Relaxed structures: I41/amd SrCu2O2(100) on Cmcm Ta3N5(110)

1 cell of SrCu2O2(100) on 1 of Ta3N5(110), with [010] along [1-10]; the film is strained by +4.5% and +1.0% in the plane and −2.2% along its normal. The learned potential PET-MAD placed the film on the substrate, for up to three pairs of terminations. DFT then relaxed up to 6 Å on each side of the interface, with the rest of the substrate held and the rest of the film rigid, and the same atoms of each slab alone.

The interface (28 Cu, 70 N, 28 O, 14 Sr and 42 Ta atoms), relaxed in r2SCAN+rVV10:
182
Lattice="5.4743 0 0 0 10.272 0 0 0 56" pbc="T T F"
N 0.017 5.902 6.818
N 0.022 9.509 6.821
N 0.725 2.568 7.122
Ta 0.86 7.705 7.354
Ta 1.366 0.642 7.54
Ta 1.364 4.5 7.539
N 2.422 6.398 7.662
N 2.427 9.009 7.657
N 3.302 1.212 8.021
N 3.303 3.927 8.017
Ta 4.069 5.758 8.298
Ta 4.071 9.65 8.299
Ta 4.644 2.568 8.574
N 5.16 7.705 8.846
N 0.367 0.751 9.108
N 0.366 4.384 9.107
N 3.914 5.898 10.412
N 3.913 9.512 10.412
N 4.569 2.568 10.668
Ta 4.955 7.702 10.872
Ta 0.092 0.607 11.1
Ta 0.092 4.526 11.1
N 0.919 6.36 11.453
N 0.922 9.046 11.453
N 1.83 1.224 11.72
N 1.83 3.912 11.72
Ta 2.659 5.753 12.034
Ta 2.659 9.655 12.034
Ta 3.265 2.568 12.263
N 3.649 7.704 12.408
N 4.333 0.757 12.667
N 4.333 4.379 12.667
N 2.53 5.893 14.056
N 2.53 9.515 14.056
N 3.214 2.568 14.314
Ta 3.597 7.704 14.46
Ta 4.203 0.617 14.689
Ta 4.203 4.519 14.689
N 5.033 6.36 15.003
N 5.033 9.048 15.003
N 0.459 1.224 15.343
N 0.459 3.912 15.343
Ta 1.289 5.753 15.657
Ta 1.289 9.655 15.657
Ta 1.895 2.568 15.886
N 2.278 7.704 16.032
N 2.962 0.757 16.29
N 2.962 4.379 16.29
N 1.159 5.893 17.679
N 1.159 9.515 17.679
N 1.843 2.568 17.938
Ta 2.226 7.704 18.083
Ta 2.832 0.617 18.312
Ta 2.832 4.519 18.312
N 3.662 6.36 18.626
N 3.662 9.048 18.626
N 4.563 1.224 18.967
N 4.563 3.912 18.967
Ta 5.392 5.753 19.281
Ta 5.392 9.655 19.281
Ta 0.524 2.568 19.51
N 0.907 7.704 19.655
N 1.591 0.757 19.914
N 1.591 4.379 19.914
N 5.263 5.893 21.302
N 5.263 9.515 21.302
N 0.472 2.568 21.561
Ta 0.856 7.704 21.706
Ta 1.462 0.617 21.936
Ta 1.462 4.519 21.936
N 2.291 6.36 22.249
N 2.291 9.048 22.249
N 3.192 1.224 22.59
N 3.192 3.912 22.59
Ta 4.021 5.753 22.904
Ta 4.021 9.655 22.904
Ta 4.627 2.568 23.133
N 5.011 7.704 23.278
N 0.221 0.757 23.537
N 0.221 4.379 23.537
N 3.892 5.893 24.926
N 3.892 9.515 24.926
N 4.576 2.568 25.185
Ta 4.959 7.704 25.33
Ta 0.091 0.617 25.559
Ta 0.091 4.519 25.559
N 0.921 6.36 25.868
N 0.918 9.047 25.887
N 1.824 1.209 26.187
N 1.821 3.924 26.189
Ta 2.657 5.778 26.542
Ta 2.659 9.63 26.556
Ta 3.226 2.573 26.655
N 3.634 7.705 26.941
N 4.314 4.408 27.142
N 4.317 0.731 27.153
N 2.458 5.892 28.577
N 2.488 9.529 28.605
N 3.168 2.569 28.653
Ta 3.45 7.686 29.047
Ta 4.195 0.604 29.168
Ta 4.19 4.56 29.169
N 0.445 1.229 29.736
N 4.954 9.048 29.699
N 0.422 3.906 29.766
N 4.924 6.347 29.757
Ta 1.966 2.617 30.11
Ta 1.302 5.715 30.28
Ta 1.315 9.733 30.3
N 2.058 7.691 30.53
N 2.913 0.9 30.745
N 2.917 4.271 30.721
Cu 4.414 8.555 31.453
Cu 3.641 1.905 32.104
O 1.137 5.478 32.29
O 1.12 9.953 32.274
Cu 0.44 1.366 32.636
Sr 4.163 5.253 32.678
O 4.891 2.841 33.099
O 4.172 7.729 33.096
Sr 1.544 7.759 33.056
Cu 1.389 4.136 33.684
Cu 4.219 9.173 34.203
O 1.641 2.995 35.177
Sr 1.528 0.346 35.399
O 4.223 0.286 35.407
Sr 4.241 2.847 35.409
O 4.238 5.379 35.42
Cu 0.138 6.609 35.467
Cu 2.857 6.601 35.48
O 1.5 7.888 35.55
Cu 1.549 4.245 36.547
Cu 4.244 9.281 36.754
O 1.516 0.271 38.032
Cu 0.147 1.525 38.032
Cu 2.889 1.518 38.032
O 4.252 2.776 38.032
O 1.517 5.378 38.033
Sr 4.252 5.382 38.032
Sr 1.517 7.939 38.032
O 4.252 7.942 38.031
Cu 1.517 4.09 39.353
Cu 4.252 9.224 39.36
Sr 1.515 0.246 40.681
O 4.254 0.242 40.681
O 1.515 2.806 40.679
Sr 4.254 2.803 40.681
O 4.253 5.407 40.681
Cu 0.151 6.654 40.68
Cu 2.885 6.661 40.681
O 1.515 7.912 40.681
Cu 1.514 4.088 42.009
Cu 4.254 9.226 42.002
O 1.516 0.271 43.329
Cu 0.147 1.525 43.33
Cu 2.889 1.518 43.329
O 4.252 2.776 43.33
O 1.517 5.378 43.33
Sr 4.252 5.382 43.33
Sr 1.517 7.939 43.329
O 4.252 7.942 43.328
Cu 4.253 9.291 44.567
Cu 1.517 4.125 44.683
O 4.252 0.219 45.933
Sr 1.514 0.322 45.993
Sr 4.251 2.82 46.006
O 4.253 5.442 45.979
Cu 0.149 6.709 46
Cu 2.88 6.708 46.001
O 1.515 7.986 45.98
O 1.516 2.91 46.068
Cu 4.252 8.903 47.01
Cu 1.515 4.307 47.315
O 1.513 0.377 48.536
O 4.25 2.82 48.529
O 1.508 5.652 48.534
Sr 4.254 5.362 48.599
Sr 1.513 8.052 48.591
Cu 0.133 1.587 48.707
Cu 2.892 1.589 48.706
O 4.251 8.01 48.696
Cu 4.246 9.878 49.152

The strained slab of I41/amd SrCu2O2(100) alone (28 Cu, 28 O and 14 Sr atoms), relaxed in r2SCAN+rVV10:
70
Lattice="5.4743 0 0 0 10.272 0 0 0 30.24" pbc="T T F"
Cu 4.126 9.95 6.685
Cu 2.785 1.659 7.095
Cu 5.468 1.659 7.095
O 4.128 8.093 7.092
Sr 4.126 5.457 7.237
Sr 1.39 8.141 7.219
O 1.39 0.476 7.255
O 4.127 2.896 7.262
O 1.393 5.748 7.284
Cu 1.391 4.384 8.486
Cu 4.128 8.97 8.806
O 1.389 2.989 9.729
Sr 1.39 0.402 9.83
Sr 4.127 2.901 9.825
O 4.128 5.537 9.815
Cu 0.018 6.81 9.794
Cu 2.763 6.81 9.794
O 1.39 8.075 9.808
O 4.128 0.306 9.86
Cu 1.391 4.216 11.109
Cu 4.128 9.38 11.236
O 1.392 0.355 12.471
Cu 0.023 1.61 12.472
Cu 2.764 1.603 12.471
O 4.128 2.86 12.472
O 1.393 5.463 12.472
Sr 4.127 5.467 12.472
Sr 1.392 8.024 12.471
O 4.128 8.026 12.47
Cu 1.392 4.175 13.793
Cu 4.127 9.309 13.799
Sr 1.39 0.331 15.121
O 4.13 0.327 15.121
O 1.391 2.89 15.119
Sr 4.13 2.888 15.12
O 4.129 5.492 15.12
Cu 0.027 6.739 15.12
Cu 2.76 6.745 15.12
O 1.391 7.996 15.121
Cu 1.39 4.173 16.448
Cu 4.13 9.311 16.442
O 1.392 0.355 17.769
Cu 0.023 1.61 17.769
Cu 2.764 1.603 17.769
O 4.128 2.86 17.769
O 1.393 5.463 17.77
Sr 4.127 5.467 17.769
Sr 1.392 8.024 17.769
O 4.128 8.026 17.768
Cu 4.129 9.376 19.006
Cu 1.392 4.21 19.123
O 4.128 0.304 20.372
Sr 1.389 0.406 20.433
Sr 4.127 2.904 20.445
O 4.128 5.526 20.419
Cu 0.024 6.793 20.44
Cu 2.756 6.792 20.441
O 1.391 8.07 20.42
O 1.392 2.994 20.508
Cu 4.128 8.988 21.449
Cu 1.39 4.391 21.754
O 1.388 0.462 22.976
O 4.126 2.905 22.969
Sr 4.129 5.446 23.038
O 1.384 5.737 22.974
Sr 1.389 8.136 23.03
Cu 0.008 1.671 23.147
Cu 2.767 1.674 23.145
O 4.126 8.095 23.135
Cu 4.121 9.963 23.591
